Relaxed structures: Si0.09375Ge0.90625/Si0.84375Ge0.15625 on Si0.375Ge0.625(001)

Each layer is strained to the substrate's lattice, and an alloy is one quasirandom cell.

Bulk Si0.84375Ge0.15625, strained in its (001) plane (5 Ge and 27 Si atoms), relaxed in r2SCAN+rVV10:
32
Lattice="7.8743 0 0 0 7.8743 0 0 0 10.7592" pbc="T T T"
Si 0.001 0.025 0.694
Ge 3.937 0.03 0.688
Si 0.024 3.913 0.672
Si 3.912 3.908 0.666
Si 1.948 0.011 2.043
Si 5.927 0.01 2.044
Si 1.972 3.925 2.021
Ge 5.902 3.925 2.022
Si 1.989 5.903 3.346
Si 5.909 1.947 3.399
Si 1.965 1.971 3.378
Si 5.886 5.926 3.366
Si 0.003 1.968 4.719
Si 3.934 1.964 4.713
Ge 0.004 5.907 4.717
Si 3.934 5.91 4.71
Si 3.937 3.934 6.045
Si 0.003 0.028 6.073
Si 3.934 0.004 6.052
Si 0 3.91 6.066
Si 1.972 0.011 7.392
Si 5.902 0.011 7.393
Si 1.968 3.927 7.386
Si 5.906 3.927 7.387
Si 1.969 1.97 8.738
Si 5.906 1.973 8.744
Si 1.964 5.906 8.691
Si 5.91 5.902 8.697
Si 0.004 1.966 10.084
Si 3.933 1.99 10.062
Ge 0.004 5.909 10.082
Ge 3.933 5.882 10.058

A superlattice of the two layers (50 Ge and 46 Si atoms), relaxed in r2SCAN:
96
Lattice="7.8743 0 0 0 7.8743 0 0 0 33.1516" pbc="T T T"
Si 0.027 0.025 0.735
Ge 3.909 0.002 0.711
Ge 3.943 3.934 0.678
Ge 7.87 3.909 0.713
Si 1.947 0.003 2.098
Ge 5.928 0.029 2.112
Ge 1.976 3.934 2.114
Ge 5.898 3.907 2.139
Ge 1.969 1.938 3.509
Si 5.904 1.962 3.529
Ge 1.966 5.937 3.504
Ge 5.907 5.912 3.527
Ge 3.96 1.962 4.924
Ge 7.85 1.965 4.922
Ge 0.004 5.909 4.947
Ge 3.932 5.914 4.944
Ge 3.941 0.005 6.37
Ge 7.87 0.005 6.367
Ge 0 3.932 6.362
Ge 3.937 3.933 6.366
Ge 1.968 0.005 7.792
Ge 5.906 0 7.797
Ge 1.963 3.932 7.798
Ge 5.911 3.937 7.804
Ge 1.964 1.964 9.227
Ge 5.911 1.96 9.231
Ge 1.964 5.91 9.226
Ge 5.911 5.915 9.231
Ge 3.934 1.963 10.646
Ge 0.003 1.936 10.669
Ge -0.001 5.938 10.675
Ge 3.939 5.911 10.652
Si 0.019 0.004 12.087
Ge 3.915 0.004 12.091
Ge 3.942 3.933 12.069
Ge 7.869 3.933 12.062
Si 1.939 0 13.454
Ge 5.935 0.026 13.486
Ge 1.963 3.939 13.479
Ge 5.911 3.912 13.506
Ge 1.955 1.935 14.863
Si 5.918 1.966 14.896
Ge 1.957 5.941 14.87
Ge 5.915 5.909 14.904
Ge 3.954 1.979 16.265
Ge 7.855 1.96 16.309
Ge 0.009 5.914 16.335
Ge 3.926 5.898 16.301
Ge 3.94 0.013 17.709
Si 7.871 0.006 17.717
Si 0.026 3.931 17.682
Si 3.91 3.926 17.661
Si 1.974 3.926 19.025
Ge 5.899 3.931 19.024
Si 1.946 0.01 19.055
Si 5.928 0.004 19.064
Si 1.966 1.972 20.387
Si 5.908 1.95 20.406
Si 1.991 5.901 20.357
Si 5.884 5.922 20.384
Si 0.003 1.969 21.728
Si 3.934 1.966 21.723
Ge 0.005 5.905 21.729
Si 3.932 5.909 21.724
Si 0.004 0.029 23.083
Si 3.933 0.005 23.062
Si 0 3.908 23.078
Si 3.937 3.932 23.057
Si 1.972 0.011 24.403
Si 5.902 0.011 24.403
Si 1.968 3.926 24.396
Si 5.906 3.927 24.396
Si 1.969 1.97 25.749
Si 1.965 5.905 25.701
Si 5.91 5.902 25.707
Si 5.906 1.974 25.754
Si 0.004 1.967 27.095
Si 3.934 1.992 27.075
Ge 0.004 5.908 27.091
Ge 3.934 5.88 27.071
Si 0.023 3.913 28.444
Si 3.914 3.908 28.444
Si 0.002 0.025 28.46
Ge 3.937 0.03 28.457
Si 1.947 0.01 29.81
Si 5.929 0.011 29.81
Si 1.968 3.926 29.796
Ge 5.906 3.923 29.804
Si 1.961 1.967 31.149
Si 1.986 5.906 31.119
Si 5.889 5.935 31.139
Si 5.915 1.936 31.179
Si 0.009 1.94 32.5
Si 3.93 1.957 32.469
Ge 0.003 5.935 32.495
Si 3.935 5.916 32.466
